Relaxed surfaces of VCu3Se4 (I-42m)

Miller indices refer to the conventional cell with roughly a = 5.6 Å, c = 11.0 Å. A slab's termination, or an adsorbate's site, needn't be the most stable one. Unless it was free, the lattice is the bulk crystal's, which may come from another functional.

A (001) slab (9 Cu, 12 Se and 3 V atoms), relaxed in r2SCAN:
24
Lattice="5.524 0 0 0 5.524 0 0 0 30.8745" pbc="T T F"
Se 4.188 1.274 8.592
Se 1.336 4.25 8.592
V 0 0 9.934
Cu 0 2.762 9.865
Cu 2.762 2.762 9.904
Se 1.405 1.277 11.334
Se 4.119 4.247 11.334
Cu 0 2.762 12.587
Cu 2.762 0 12.902
Se 4.152 1.465 14.099
Se 1.372 4.059 14.099
Cu 0 0 15.437
V 2.762 2.762 15.437
Se 1.372 1.465 16.775
Se 4.152 4.059 16.775
Cu 2.762 0 17.973
Cu 0 2.762 18.288
Se 4.119 1.277 19.54
Se 1.405 4.247 19.54
V 0 0 20.94
Cu 0 2.762 21.009
Cu 2.762 2.762 20.97
Se 1.336 1.274 22.283
Se 4.188 4.25 22.283

A (001) slab (9 Cu, 12 Se and 3 V atoms), relaxed in r2SCAN with the first 8 atoms held:
24
Lattice="5.524 0 0 0 5.524 0 0 0 29.4922" pbc="T T F"
Cu 2.762 0 12.718
Cu 0 2.762 12.718
Se 4.183 1.341 14.1
Se 1.341 4.183 14.1
V 0 0 15.437
Cu 2.762 2.762 15.437
Se 1.341 1.341 16.774
Se 4.183 4.183 16.774
Cu 2.762 0 7.617
Cu 0 2.762 7.617
Se 4.156 1.368 8.612
Se 1.368 4.156 8.612
V 2.762 2.762 9.969
Cu 0 0 10.057
Se 1.434 1.434 11.322
Se 4.09 4.09 11.322
Cu 2.762 0 18.192
Cu 0 2.762 18.192
Se 4.134 1.39 19.543
Se 1.39 4.134 19.543
V 2.762 2.762 20.884
Cu 0 0 20.986
Se 1.469 1.469 22.158
Se 4.055 4.055 22.158
